Relaxed point defects in SnTa3O6 (P63)

Each is one defect in a periodic cell, named by the atoms that it adds and removes. Nearby atoms may have rearranged, and its site needn't be the most stable one. Unless it was free, the lattice is the bulk crystal's, which may come from another functional.

One O vacancy (O47Sn8Ta24), relaxed in r2SCAN:
79
Lattice="-10.1607 0 0 5.0804 -8.7995 0 0 0 12.5718" pbc="T T T"
Sn -2.499 -1.36 0.099
Sn -7.637 -1.449 0.216
Sn 0.021 -5.854 0.25
Sn -4.988 -5.724 0.49
O -4.22 -7.291 1.982
O 0.817 -7.278 1.986
O -1.652 -5.867 1.993
O -6.754 -5.842 1.975
O 0.816 -4.441 1.983
O -6.804 -2.896 1.984
O -1.72 -2.889 1.992
O -9.263 -1.464 1.985
O -4.183 -1.464 1.99
O -6.804 -0.035 1.976
O -1.713 -0.019 1.987
Ta -5.946 -4.374 3.247
Ta -3.382 -2.93 3.24
Ta -5.889 -1.464 3.232
Ta -3.405 -8.769 3.26
Ta 1.679 -8.761 3.255
Ta -0.868 -7.363 3.263
Ta 4.227 -7.346 3.253
Ta -3.361 -5.853 3.272
Ta 1.726 -5.854 3.263
Ta -0.886 -4.363 3.253
Ta 1.679 -2.964 3.26
Ta -0.814 -1.448 3.25
O 3.373 -8.79 4.483
O -4.24 -7.306 4.492
O 0.847 -7.31 4.486
O -6.753 -5.869 4.488
O -1.679 -5.861 4.496
O -4.259 -4.36 4.531
O 0.827 -4.4 4.49
O -6.738 -2.904 4.504
O -1.692 -2.91 4.495
O -9.301 -1.477 4.488
O -4.24 -1.494 4.507
O -6.788 -0.01 4.478
Sn -5.037 -2.996 6.319
Sn 2.546 -7.316 6.55
Sn 0.013 -2.934 6.521
Sn -2.541 -7.335 6.572
O -3.353 -8.737 8.283
O 1.726 -8.74 8.266
O -0.902 -7.325 8.277
O 4.185 -7.322 8.267
O -3.351 -5.921 8.274
O 1.727 -5.911 8.279
O -5.899 -4.372 8.285
O -0.808 -4.354 8.271
O -3.413 -2.933 8.282
O 1.644 -2.925 8.268
O -5.909 -1.486 8.289
O -0.812 -1.508 8.27
Ta -4.209 -4.424 9.546
Ta 0.876 -4.423 9.547
Ta -6.798 -2.932 9.528
Ta -1.725 -2.935 9.538
Ta -9.293 -1.429 9.546
Ta -4.218 -1.433 9.521
Ta -1.661 -0.024 9.529
Ta -4.276 -7.329 9.566
Ta 0.811 -7.329 9.551
Ta -6.746 -5.822 9.562
Ta -1.668 -5.819 9.55
Ta -6.739 -0.035 9.552
O -3.358 -8.792 10.786
O -0.859 -7.315 10.778
O 4.208 -7.337 10.753
O -3.369 -5.881 10.765
O 1.689 -5.884 10.783
O -5.904 -4.372 10.764
O -0.819 -4.384 10.775
O -8.47 -2.911 10.775
O -3.388 -2.895 10.781
O -5.92 -1.485 10.775
O -0.858 -1.479 10.787
O -3.356 -0.003 10.782
